Relaxed structures: amorphous Ge36Se37S27

A learned potential made each cell by melting and quenching, and DFT then relaxed it at 0 K.

A cell of the glass, with its volume free (36 Ge, 27 S and 37 Se atoms), relaxed in r2SCAN+rVV10:
100
Lattice="14.0388 0 0 0 14.0388 0 0 0 14.0388" pbc="T T T"
Se 2.245 2.572 0.182
Se 12.358 12.445 0.18
Ge 8.674 13.048 0.417
Ge 1.522 7.184 0.518
Ge 1.296 0.266 0.582
Se 6.904 0.457 1.132
S 3.036 5.637 1.198
S 6.521 7.457 1.273
Ge 10.885 3.883 1.36
Se 9.568 5.873 1.411
Ge 7.267 5.334 1.496
Ge 4.29 7.471 1.465
Ge 5.325 12.892 1.794
S 13.347 0.928 1.954
Se 9.892 1.973 2.225
S 0.259 7.907 2.25
Ge 11.651 10.415 2.363
S 12.678 4.688 2.49
Se 9.843 12.521 2.497
S 1.758 11.102 2.618
S 10.136 8.703 2.668
S 6.25 11.107 2.785
Se 3.796 0.078 3.14
Ge 13.547 2.815 3.259
S 6.685 4.173 3.304
Ge 1.719 9.033 3.52
Se 3.976 8.311 3.656
S 1.634 3.238 3.814
Ge 7.945 11.984 3.946
Ge 2.793 12.244 4.213
Se 12.33 11.389 4.573
Ge 9.92 2.138 4.694
Se 10.166 4.661 4.813
Ge 9.534 8.578 4.758
Ge 7.808 5.077 5.066
Se 12.475 1.945 5.212
Se 7.247 13.883 5.18
Se 7.508 7.4 5.252
S 4.175 11.136 5.591
Se 8.607 10.557 5.675
Ge 1.38 4.284 5.821
Se 1.083 8.916 5.805
Se 1.337 13.166 5.836
Se 13.56 5.652 5.94
S 3.098 5.699 5.977
Ge 12.869 9.656 6.028
Se 11.223 7.916 6.271
Se 6.41 3.919 6.62
Ge 11.924 3.994 6.726
Se 10.644 13.476 7.067
Se 1.523 2.352 7.249
Ge 3.052 12.245 7.189
Ge 8.257 13.495 7.331
Ge 9.909 2.213 7.887
Se 4.895 8 7.962
Ge 3.223 6.29 8.141
Se 4.463 13.908 8.131
S 12.673 10.118 8.255
S 9.429 4.836 8.421
S 7.507 11.703 8.431
S 7.842 1.217 8.55
Ge 7.208 4.756 8.681
S 2.292 10.834 8.736
S 13.812 13.629 8.75
Ge 0.191 11.468 9.127
Ge 2.317 3.119 9.291
S 4.036 4.539 9.304
S 1.49 6.989 9.327
Se 8.531 8.353 9.251
Ge 11.624 13.764 9.273
Ge 6.55 7.053 9.358
Ge 5.871 12.656 9.605
Se 12.122 6.471 9.773
Se 11.309 1.936 9.924
Ge 9.828 6.475 9.988
S 10.779 12.129 10.526
S 2.953 1.468 10.629
Se 6.932 3.351 10.581
S 0.72 3.993 10.701
S 5.156 10.859 10.762
Ge 13.232 8.3 11.09
Ge 2.188 5.924 11.375
S 0.287 11.22 11.357
Se 6.511 14.022 11.437
S 5.759 6.898 11.465
Ge 1.445 2.289 12.077
Ge 7.095 5.191 12.058
Ge 12.2 11.363 12.088
Se 9.347 5.926 12.232
Se 13.917 0.516 12.33
Se 11.366 9.207 12.477
Ge 5.984 11.984 12.517
Se 0.061 6.392 12.894
Se 9.712 0.598 13.034
Se 11.854 3.316 13.325
Se 7.952 11.014 13.442
Ge 11.988 0.952 13.872
S 6.395 4.116 13.89
Se 3.126 8.789 13.871
Se 4.128 12.068 13.983

A cell of the glass, with its volume free (36 Ge, 27 S and 37 Se atoms), relaxed in r2SCAN+rVV10:
100
Lattice="14.2646 0 0 0 14.2646 0 0 0 14.2646" pbc="T T T"
Ge 5.907 10.373 0.334
Ge 8.995 9.778 0.412
Ge 9.309 0.934 0.512
S 2.59 1.891 0.523
Se 6.757 6.21 0.573
S 7.989 2.728 0.739
S 2.806 5.747 0.705
Ge 4.563 7.028 1.018
Ge 5.979 13.978 1.011
Se 10.763 11.231 1.119
Se 4.528 12.097 1.146
Ge 11.644 3.267 1.257
Se 8.208 13.277 1.375
S 11.208 1.112 1.68
Se 13.934 3.753 1.673
Se 0.047 13.362 1.717
S 1.869 9.924 1.917
Se 12.765 7.686 1.999
Se 7.317 9.726 2.112
Ge 12.27 9.964 2.489
Ge 0.175 11.182 2.53
Se 5.075 1.062 2.742
Se 10.457 4.619 2.816
Ge 8.485 3.262 2.869
Ge 6.869 6.356 2.956
Se 4.762 7.411 3.346
S 6.743 4.31 3.8
Ge 1.142 14.044 3.83
Se 2.524 3.92 3.98
Se 8.766 7.44 3.981
Se 8.789 1.383 4.273
S 13.679 1.648 4.39
Ge 6.536 0.728 4.636
S 11.462 9.784 4.56
Se 0.557 11.584 4.93
Ge 4.506 11.916 4.865
Se 11.202 13.346 5.003
S 6.796 12.792 5.127
Ge 3.332 1.724 5.209
Ge 0.788 3.365 5.363
S 13.365 4.789 5.642
Ge 12.493 11.473 5.579
Ge 12.491 0.756 6.094
Se 5.582 2.102 6.24
Ge 8.319 6.877 6.24
Se 1.957 7.31 6.288
S 3.334 13.396 6.299
S 6.138 7.171 6.483
S 8.884 4.759 6.616
S 11.178 2.373 6.864
Ge 14.215 6.301 7.025
S 12.568 7.772 6.958
Se 4.891 10.332 6.958
Se 1.842 2.365 7.19
Ge 7.031 11.722 7.484
Se 14 0.007 7.717
Se 9.214 8.523 7.683
S 12.454 10.833 7.702
Se 4.22 4.46 7.964
Ge 3.988 12.244 8.076
Ge 2.678 6.253 8.278
Ge 5.691 6.254 8.498
Ge 11.14 7.543 8.656
Ge 9.045 4.689 8.835
Ge 12.493 12.783 8.775
Ge 10.651 1.611 8.9
S 0.658 5.585 9.037
S 1.938 12.263 8.974
Se 10.231 13.553 9.015
S 5.816 12.963 9.059
S 8.722 2.576 9.487
Se 11.189 5.367 9.585
Se 4.088 7.651 9.594
Se 7.429 5.931 10.052
S 12.354 2.213 10.207
Se 0.903 8.999 10.198
S 11.301 9.063 10.289
Ge 2.499 3.33 10.494
Ge 1.142 11.308 10.827
Se 2.688 0.925 11.011
Se 13.252 12.391 10.975
Ge 13.197 8.66 11.404
S 4.327 3.852 12.1
Ge 11.724 1.843 12.325
S 0.889 4.147 12.354
Se 9.871 0.358 12.53
S 13.104 6.71 12.504
Ge 2.735 5.683 12.641
Ge 3.78 1.78 12.884
Se 7.575 10.603 12.919
Se 2.204 11.675 12.867
Se 5.83 0.599 13.081
Se 13.703 0.849 13.176
S 12.878 9.984 13.199
Se 11.146 3.92 13.288
Se 9.779 7.687 13.877
S 4.321 8.843 13.906
Ge 1.72 9.414 13.86
Ge 0.636 2.691 14.025
Ge 12.121 8.013 14.031

A cell of the glass, with its volume free (36 Ge, 27 S and 37 Se atoms), relaxed in r2SCAN+rVV10:
100
Lattice="14.1001 0 0 0 14.1001 0 0 0 14.1001" pbc="T T T"
Se 7.421 7.596 0.08
Ge 9.169 12.681 0.14
Se 10.766 8.674 0.318
Se 12.205 1.645 0.517
Se 9.536 4.664 0.463
Ge 3.477 1.702 0.659
Se 2.86 13.524 0.89
Ge 3.695 8.42 1.045
S 1.69 9.376 1.027
Ge 11.299 6.348 1.115
Se 1.845 3.213 1.536
Se 5.607 2.109 1.619
Ge 6.552 14.003 1.795
S 3.8 6.396 1.939
Se 5.347 9.816 1.932
S 8.742 0.539 1.964
S 0.349 6.044 2.583
S 13.185 9.95 2.934
S 13.817 13.659 2.861
S 10.814 12.159 2.951
Ge 1.916 13.526 3.088
Ge 1.287 9.803 3.164
Se 7.338 6.433 3.432
Se 11.067 5.056 3.572
Ge 2.301 6.486 3.564
S 5.62 13.045 3.603
Ge 6.527 8.663 3.658
Se 8.354 10.179 3.719
Ge 2.144 3.058 3.872
Ge 12.811 11.928 3.949
Ge 9.783 13.904 3.878
Se 2.471 11.551 4.24
Ge 13.199 5.642 4.401
Se 11.431 1.309 4.499
Se 2.907 0.99 4.651
Se 13.934 3.281 4.707
S 2.052 8.364 4.697
Ge 7.146 11.916 4.812
Se 3.253 4.822 4.998
Ge 11.065 8.15 5.038
Ge 10.641 3.423 5.373
Se 8.273 3.447 5.463
S 8.537 13.442 5.646
Ge 7.88 5.809 5.694
Se 5.289 8.643 5.652
Se 13.138 7.131 6.155
Se 12.908 11.516 6.289
Se 10.971 10.218 6.537
S 9.553 6.929 6.606
Ge 5.996 10.639 6.647
S 5.991 5.914 7.027
Ge 13.717 2.942 7.146
Se 0.183 0.669 7.29
S 5.699 2.333 7.535
S 11.647 3.661 7.468
Se 3.884 11.264 7.489
S 1.308 3.728 8.336
Se 7.693 10.188 8.315
Se 2.313 7.464 8.418
Ge 6.208 4.261 8.522
Se 10.699 0.029 8.646
S 6.785 13.322 8.781
Ge 13.287 8.844 9.08
Ge 12.965 0.034 9.179
Se 8.469 4.425 9.168
Ge 8.584 6.972 9.218
Ge 5.661 1.061 9.347
Ge 4.809 12.409 9.321
Ge 1.071 5.683 9.419
Se 13.95 12.015 9.575
S 3.639 0.151 9.734
S 13.125 6.469 9.933
S 4.496 4.616 10.007
Se 1.562 8.914 10.111
Ge 9.83 12.583 10.33
Se 6.091 7.418 10.41
Ge 6.767 9.746 10.481
Ge 12.089 11.541 11.049
Se 13.427 1.311 11.148
S 12.129 9.316 11.084
Se 4.945 11.042 11.234
Se 6.706 1.901 11.299
Se 10.61 3.284 11.287
S 9.929 6.668 11.31
S 1.739 5.386 11.489
Ge 4.896 3.338 11.831
S 8.58 10.144 11.76
Ge 8.65 4.649 11.921
Ge 0.271 7.182 11.934
S 9.801 -0.001 12.312
S 3.151 2.083 12.555
Ge 5.686 6.952 12.735
Ge 12.044 0.196 12.753
Ge 9.2 8.215 12.761
S 3.836 8.175 12.935
S 12.714 12.22 13.167
Ge 11.381 3.592 13.463
Se 5.531 4.737 13.602
Se 12.985 5.319 13.71
Se 6.66 12.808 13.912

A cell of the glass, with its volume free (36 Ge, 27 S and 37 Se atoms), relaxed in r2SCAN+rVV10:
100
Lattice="14.4845 0 0 0 14.4845 0 0 0 14.4845" pbc="T T T"
Se 10.214 9.85 0.022
Ge 11.244 4.624 0.185
Ge 2.411 13.733 0.166
Ge 7.862 3.291 0.523
S 3.179 8.192 0.657
Ge 10.664 0.919 1.283
Ge 9.311 11.652 1.299
S 0.476 13.383 1.267
S 4.025 0.186 1.397
Se 8.165 1.138 1.394
S 0.296 6.029 1.646
Ge 1.463 11.408 1.643
S -0.001 9.721 1.653
Ge 5.927 5.887 1.823
Ge 1.366 7.957 1.892
S 7.742 4.693 2.292
Se 3.85 4.805 2.317
Se 11.228 4.028 2.441
Se 10.675 13.096 2.412
Ge 13.459 2.757 2.473
S 7.784 10.649 2.658
Se 11.348 9.072 3.183
Se 5.792 7.657 3.373
Ge 3.481 14.008 3.456
Se 2.835 11.652 3.63
S 12.657 0.831 3.71
Ge 3.794 6.534 3.958
S 2.021 7.935 3.997
Ge 9.291 9.838 4.034
S 5.506 13.761 4.327
Se 1.747 0.719 4.432
Se 13.651 11.922 4.49
Se 14.101 3.867 4.786
Ge 2.317 3.128 4.858
Se 5.206 2.954 5.053
Ge 9.011 2.955 5.062
Ge 12.264 10.2 5.102
S 8.206 0.793 5.442
Ge 13.041 1.922 5.535
Se 8.364 8.337 5.6
Se 10.178 11.535 5.633
Ge 6.046 0.873 5.812
Ge 1.172 12.246 6.026
S 3.51 6.025 6.086
Se 10.894 2.057 6.604
Se 6.716 11.538 6.68
Se 12.606 8.614 6.825
Se 1.811 9.976 6.896
Ge 5.003 4.53 6.963
Ge 8.625 10.209 6.994
S 6.883 5.747 7.082
S 13.992 0.784 7.243
Ge 8.393 4.097 7.285
S 2.382 2.812 7.414
Ge 14.226 9.978 7.91
S 13.5 12.138 7.929
Se 5.265 0.201 7.995
S 13.583 4.371 8.249
Se 10.184 5.474 8.172
Ge 0.367 2.515 8.312
Ge 11.503 3.572 8.413
Ge 6.986 13.124 8.444
Se 9.229 13.918 8.466
Se 5.493 8.743 8.656
S 7.511 2.931 9.051
Ge 3.853 3.792 9.146
S 9.12 9.721 9.071
Se 2.736 6.051 9.233
Se 2.21 13.096 9.645
Ge 8.956 1.42 9.768
Ge 0.087 12.051 9.924
Ge 7.047 9.963 9.969
Ge 4.528 7.175 10.197
S 14.404 9.835 10.153
Se 11.153 2.193 10.326
S 6.38 12.075 10.343
Se 0.553 2.3 10.634
Se 6.233 5.631 10.876
Ge 1.135 0.065 11.178
Se 10.088 12.033 11.256
S 13.8 13.285 11.597
Se 7.769 0.847 11.736
Se 3.748 8.738 11.78
S 7.493 9.154 12.013
Se 0.286 7.554 12.604
Ge 9.401 13.866 12.622
Ge 8.879 10.719 12.776
Se 2.424 0.875 12.976
Se 3.027 4.984 13.036
Ge 5.398 5.15 13.056
Ge 2.56 7.287 13.188
Se 9.371 4.04 13.354
S 11.126 0.313 13.501
Se 13.239 3.901 13.534
S 5.872 3.148 13.932
Se 7.802 12.567 14.051
Ge 13.73 6.139 14.154
Se 2.926 11.454 14.24
S 6.197 6.804 14.289
S 11.633 6.84 14.412

A cell of the glass, with its volume free (36 Ge, 27 S and 37 Se atoms), relaxed in r2SCAN+rVV10:
100
Lattice="14.2722 0 0 0 14.2722 0 0 0 14.2722" pbc="T T T"
Ge 11.324 7.767 0.088
S 10.368 5.845 0.519
Ge 10.732 10.671 0.492
Se 14.097 5.306 0.682
Se 3.382 3.919 0.786
Se 1.387 9.796 0.933
Se 9.35 12.484 0.908
S 5.809 13.186 0.931
Se 7.311 2.236 1.103
Se 11.264 2.545 1.216
S 6.466 9.593 1.214
S 0.525 1.558 1.396
Ge 13.595 10.694 1.63
Ge 7.233 11.663 1.631
Ge 1.175 3.674 1.682
Ge 11.981 4.78 1.684
Se 11.706 9.065 2.154
Se 3.423 7.265 2.354
Ge 9.22 2.426 2.458
S 12.429 13.852 2.546
Ge 6.514 0.399 2.603
Ge 3.744 3.438 3.065
Ge 2.213 9.177 3.084
Se 3.964 1.038 3.236
Ge 5.933 9.752 3.393
S 9.053 4.233 3.713
Ge 13.021 12.004 3.672
Se 12.284 5.787 3.818
Se 3.814 10.867 3.753
S 1.706 3.897 3.858
Se 5.678 4.496 3.873
S 7.297 11.451 3.892
Se 9.223 0.598 3.987
Ge 4.661 6.611 4.271
Ge 11.538 0.542 4.367
Se 0.903 12.602 4.511
Se 0.497 8.751 4.622
S 12.524 2.502 4.691
S 6.394 8.001 4.667
Ge 10.962 4.109 4.894
Ge 11.257 11.474 5.492
Ge 4.319 0.89 5.665
S 6.523 0.918 5.807
Ge 0.673 10.785 5.98
S 11.839 13.64 6.191
Se 3.427 6.42 6.27
Ge 4.404 11.38 6.434
S 3.308 13.44 6.563
S 13.883 5.179 6.748
S 3.115 2.453 6.766
S 10.201 4.33 6.912
S 12.918 10.575 6.95
Ge 4.148 4.379 7.256
S 11.58 7.55 7.448
Se 2.375 10.433 7.512
Se 6.483 4.204 7.701
Ge 6.913 1.834 7.798
Se 9.165 1.219 8.245
Ge 11.899 5.335 8.173
S 8.104 8.25 8.222
Se 7.545 11.986 8.412
Ge 0.532 4.714 8.657
Ge 10.23 8.21 9.017
S 14.045 2.63 9.115
Se 4.789 9.306 9.129
Se 2.855 5.019 9.202
S 5.703 0.826 9.395
Ge 7.117 9.843 9.435
Ge 12.57 11.218 9.509
Ge 9.043 13.458 9.589
S 10.515 10.228 9.86
Se 11.389 13.393 9.864
Se 2.234 0.073 9.987
Se 5.851 6.151 10.314
Se 0.162 6.437 10.283
Ge 3.47 2.218 10.35
Se 10.08 6.615 10.818
Se 8.404 3.375 10.919
Ge 7.005 1.475 11.153
Ge 3.879 10.148 11.219
Ge 13.834 2.677 11.313
Ge 12.349 6.089 11.333
Se 1.62 10.861 11.283
Ge 2.776 12.919 11.712
Se 7.354 9.591 11.778
S 4.86 12.063 11.812
Se 8.237 13.886 11.836
Ge 6.594 4.552 11.899
Se 11.999 3.885 12.135
Ge 5.988 7.632 12.158
S 13.507 0.68 12.288
Se 1.689 3.195 12.352
Se 5.315 2.487 12.54
Se 3.869 8.416 12.829
Se 13.186 7.702 12.969
Ge 1.029 1.178 13.53
S 9.788 9.126 13.517
Se 6.83 6.038 13.745
S 2.498 13.808 13.768
S 12.671 11.452 13.971

A cell of the glass, with its volume free (36 Ge, 27 S and 37 Se atoms), relaxed in r2SCAN+rVV10:
100
Lattice="14.3119 0 0 0 14.3119 0 0 0 14.3119" pbc="T T T"
Se 0.164 13.316 0.108
S 2.181 6.195 0.532
Se 13.379 4.297 0.593
S 12.183 10.389 0.577
S 9.568 12.352 0.559
Se 10.323 6.357 0.85
S 1.63 9.852 0.765
Se 2.35 2.382 0.934
Ge 12.677 6.577 0.868
Ge 7.885 10.911 0.936
S 6.254 12.476 0.906
Se 4.964 8.393 1.135
Ge 1.225 4.395 1.493
Ge 13.954 9.794 1.79
Ge 8.3 2.028 2.238
Ge 3.56 6.734 2.17
Ge 0.658 13.118 2.406
S 8.059 4.24 2.656
S 2.874 13.477 2.682
Se 10.268 0.942 2.767
S 4.578 4.874 2.838
Se 13.536 7.679 2.784
S 8.149 9.604 2.776
Ge 2.132 1.235 3.028
Ge 9.982 5.33 2.983
S 6.36 1.344 3.11
Ge 6.025 9.121 3.214
S 14.276 0.739 3.346
Se 14.027 11.308 3.614
S 0.988 4.605 3.704
S 2.545 7.905 3.781
Se 4.675 10.919 3.814
Se 11.815 4.124 3.891
Se 8.221 12.663 4.278
Ge 3.092 4.309 4.414
S 6.114 7.429 4.663
Se 9.65 6.805 4.839
Se 3.309 2.037 4.925
Ge 7.207 0.384 4.967
Ge 10.663 1.45 5.202
Ge 6.302 11.818 5.323
Ge 4.008 7.521 5.422
Se 11.508 13.225 5.479
Ge 11.418 5.527 5.787
S 8.5 1.738 6.084
Se 13.456 6.645 6.181
Se 5.391 13.783 6.26
Se 3.503 5.443 6.443
Se 7.271 10.218 6.746
Ge 13.446 2.097 6.819
S 3.563 9.114 6.907
Se 0.907 0.383 7.157
Ge 0.468 10.968 7.343
S 10.699 4.428 7.61
Ge 11.281 13.279 7.728
Se 10.855 8.939 7.98
Ge 5.496 9.312 8.017
Ge 12.93 7.802 8.168
S 11.603 1.153 8.353
Se 6.318 7.069 8.429
S 14.285 3.476 8.517
Se 9.157 12.627 8.556
Se 4.876 2.867 8.832
Se 0.536 8.959 8.759
Se 2.234 12.077 8.933
Se 12.897 11.999 8.98
Ge 12.391 4.404 9.122
Ge 0.403 13.603 9.138
S 5.141 10.665 9.724
S 8.387 1.705 9.855
Se 12.818 6.477 10.111
S 8.086 9.78 10.127
Ge 10.076 8.748 10.235
Ge 3.053 2.156 10.547
Ge 6.366 2.278 10.545
Ge 4.626 5.298 10.477
Ge 7.23 7.757 10.511
Ge 8.965 13.95 10.523
Ge 12.125 1.173 10.567
Ge 3.009 10.18 10.688
Se 9.282 6.626 10.972
Se 0.052 0.568 11.116
Se 11.567 3.376 11.129
Se 6.696 4.356 11.656
S 10.898 14.008 11.676
S 10.931 10.139 11.752
S 2.997 4.128 11.947
S 0.048 10.732 11.86
Se 7.378 12.871 11.86
Se 4.955 1.111 12.08
Se 5.444 7.533 12.077
Se 3.426 11.838 12.534
Ge 12.752 9.582 12.9
Se 13.523 7.371 13.128
Ge 4.803 3.42 13.341
S 7.648 9.572 13.518
Ge 1.348 11.448 13.528
Ge 7.064 7.422 14.131
Ge 7.854 13.591 14.101
Se 8.014 1.646 14.173
